Relaxed point defects in Sr3B2N4 (Pm-3m)

Each is one defect in a periodic cell, named by the atoms that it adds and removes. Nearby atoms may have rearranged, and its site needn't be the most stable one. Unless it was free, the lattice is the bulk crystal's, which may come from another functional.

One N vacancy (B18N35Sr27, net moment 0.8 μB), relaxed in r2SCAN:
80
Lattice="-7.6352 0 7.6352 7.6352 -7.6352 0 -7.6352 15.2705 15.2705" pbc="T T T"
N 3.879 -3.817 1.351
Sr 5.671 -5.642 1.993
Sr 2.058 -2.003 2.002
N 0.001 -0.003 2.482
N 3.879 -6.284 3.819
B 0.018 -3.824 3.811
N 1.358 -3.828 3.807
B -3.79 0.012 3.818
B 0.019 -0.017 3.819
N 0.03 -0.044 5.156
Sr 2.058 -5.633 5.632
Sr -2.007 -2.007 5.628
Sr 2.014 -2.024 5.611
Sr -1.909 2.033 5.608
N -3.763 3.814 6.31
N 0.001 -5.153 7.632
B -3.79 -3.817 7.647
B 0.019 -3.816 7.618
N 0.03 -2.479 7.591
B -3.822 0.012 7.647
N -2.487 -0.012 7.624
Sr -0.028 0.001 7.636
N 2.467 0.008 7.643
B 3.805 0.002 7.637
B -3.825 3.816 7.648
N -5.159 0.04 7.675
N 0 2.481 7.68
B -0.011 3.818 7.656
N -3.888 3.82 8.987
Sr -5.637 5.718 9.548
Sr -5.695 1.978 9.613
Sr -2.048 2.005 9.64
Sr -1.909 -2.027 9.668
Sr 1.984 2.025 9.66
Sr -2.031 5.62 9.651
N 0 0.045 10.116
N -3.763 -1.325 11.45
B -3.825 0.013 11.451
B -0.011 0.02 11.453
N -3.888 1.352 11.455
N -8.753 3.83 11.465
B -7.428 3.817 11.452
N -1.361 3.822 11.457
B -0.021 3.824 11.459
N 1.317 3.826 11.461
N -3.892 6.273 11.456
B -3.855 7.613 11.457
N -3.817 8.951 11.456
N -7.668 7.645 12.79
Sr -2.031 2.016 13.256
Sr -9.62 5.646 13.282
Sr -2.055 5.627 13.263
Sr -5.706 5.655 13.29
Sr -5.632 9.643 13.266
Sr -5.637 1.913 13.353
N -3.892 3.82 13.908
B -3.855 3.821 15.248
N -5.163 7.58 15.215
N -7.668 5.155 15.28
N -10.132 7.63 15.266
Sr -7.648 7.649 15.284
B -3.827 7.624 15.259
Sr -0.007 7.624 15.259
N -2.492 7.666 15.301
N -7.625 10.117 15.274
B -7.635 11.454 15.269
N -7.644 12.789 15.263
N -3.817 3.821 16.587
Sr -5.632 5.631 17.279
Sr -5.596 9.65 17.285
Sr -9.65 9.651 17.286
Sr -9.637 13.262 17.283
N -7.625 7.639 17.753
B -7.635 7.634 19.089
N -8.956 11.451 19.086
N -11.462 13.944 19.087
N -7.644 7.628 20.424
Sr -9.637 9.648 20.897
Sr -13.27 13.256 20.892
N -11.462 11.452 21.58
